Relaxed crystal structures

LiSmMo2O8 (P2/c), relaxed in HSE06:
{"group": "P2/c", "cell": {"a": 4.99, "b": 5.947, "c": 10.901, "beta": 112.05}, "sites": [["Li", "2e", 0, 0.2847, 0.25], ["Sm", "2f", 0.5, 0.7855, 0.25], ["Mo", "4g", 0.2644, 0.3162, 0.0272], ["O", "4g", 0.1292, 0.3963, 0.5943], ["O", "4g", 0.2127, 0.1313, 0.1401], ["O", "4g", 0.3017, 0.1397, 0.9065], ["O", "4g", 0.378, 0.4223, 0.3802]]}

LiSmMo2O8 (I-4), relaxed in HSE06:
{"group": "I-4", "cell": {"a": 5.206, "c": 11.264}, "sites": [["Li", "2b", 0, 0, 0.5], ["Sm", "2c", 0, 0.5, 0.25], ["Mo", "2a", 0, 0, 0], ["Mo", "2d", 0, 0.5, 0.75], ["O", "8g", 0.1467, 0.7597, 0.0868], ["O", "8g", 0.849, 0.7444, 0.667]]}

LiSmMo2O8 (P1), relaxed in HSE06:
{"group": "P1", "cell": {"a": 5.26, "b": 5.177, "c": 6.75, "alpha": 67.94, "beta": 67.39, "gamma": 89.84}, "sites": [["Li", "1a", 0.505, 0.485, 0.07], ["Sm", "1a", 0.775, 0.3092, 0.4842], ["Mo", "1a", 0.0294, 0.0634, -0.0185], ["Mo", "1a", 0.2803, 0.8135, 0.4681], ["O", "1a", 0.0776, 0.7337, 0.1597], ["O", "1a", 0.789, 0.2221, 0.1506], ["O", "1a", 0.8867, 1.0095, 0.8022], ["O", "1a", 0.3559, 0.2849, 0.8113], ["O", "1a", 0.2054, 0.1435, 0.3078], ["O", "1a", 0.5096, 0.6388, 0.3091], ["O", "1a", 0.4429, 0.8841, 0.6284], ["O", "1a", 0.9623, 0.5817, 0.6376]]}

NaSmMo2O8 (I-4), relaxed in HSE06:
{"group": "I-4", "cell": {"a": 5.255, "c": 11.458}, "sites": [["Na", "2b", 0, 0, 0.5], ["Sm", "2c", 0, 0.5, 0.25], ["Mo", "2a", 0, 0, 0], ["Mo", "2d", 0, 0.5, 0.75], ["O", "8g", 0.1384, 0.7603, 0.0868], ["O", "8g", 0.8468, 0.7414, 0.6697]]}

LiMgAlMo3O12 (P-1), relaxed in HSE06:
{"group": "P-1", "cell": {"a": 6.707, "b": 6.777, "c": 11.382, "alpha": 77.7, "beta": 86.22, "gamma": 78.11}, "sites": [["Li", "2i", 0.1749, 0.4391, 0.0849], ["Mg", "2i", 0.2009, 0.8406, 0.4785], ["Al", "2i", 0.1968, 0.2294, 0.8728], ["Mo", "2i", 0.2441, 0.3003, 0.5563], ["Mo", "2i", 0.2504, 0.9064, 0.1445], ["Mo", "2i", 0.3009, 0.7119, 0.8152], ["O", "2i", 0.0989, 0.7352, 0.1147], ["O", "2i", 0.1119, 0.1376, 0.5017], ["O", "2i", 0.1678, 0.5094, 0.8943], ["O", "2i", 0.1809, 0.3102, 0.7085], ["O", "2i", 0.1906, 0.9463, 0.2866], ["O", "2i", 0.2001, 0.1508, 0.0437], ["O", "2i", 0.2044, 0.5456, 0.4653], ["O", "2i", 0.2168, 0.9469, 0.8657], ["O", "2i", 0.2611, 0.7552, 0.6638], ["O", "2i", 0.4433, 0.3645, 0.1604], ["O", "2i", 0.4889, 0.1972, 0.8665], ["O", "2i", 0.5025, 0.8088, 0.4507]]}

LiMgAlMo3O12 (Pna21), relaxed in HSE06:
{"group": "Pna2_1", "cell": {"a": 9.076, "b": 9.321, "c": 12.926}, "sites": [["Li", "4a", 0.2772, -0.027, 0.1967], ["Mg", "4a", 0.4745, 0.0016, 0.3822], ["Al", "4a", 0.0269, -0.003, 0.621], ["Mo", "4a", 0.2489, 0.2174, 0.0121], ["Mo", "4a", 0.088, 0.1275, 0.3593], ["Mo", "4a", 0.3844, 0.1541, 0.644], ["O", "4a", 0.1039, 0.8444, 0.1586], ["O", "4a", 0.4151, 0.8121, 0.8514], ["O", "4a", 0.1558, 0.1015, 0.1023], ["O", "4a", 0.3444, 0.1082, 0.9279], ["O", "4a", -0.0254, 0.0582, 0.2618], ["O", "4a", 0.5088, 0.0701, 0.7294], ["O", "4a", 0.3706, 0.8195, 0.4403], ["O", "4a", 0.1326, 0.8322, 0.5817], ["O", "4a", 0.0338, 0.0666, 0.4835], ["O", "4a", 0.4393, 0.1052, 0.5227], ["O", "4a", 0.267, 0.0671, 0.3313], ["O", "4a", 0.1992, 0.1035, 0.6567]]}
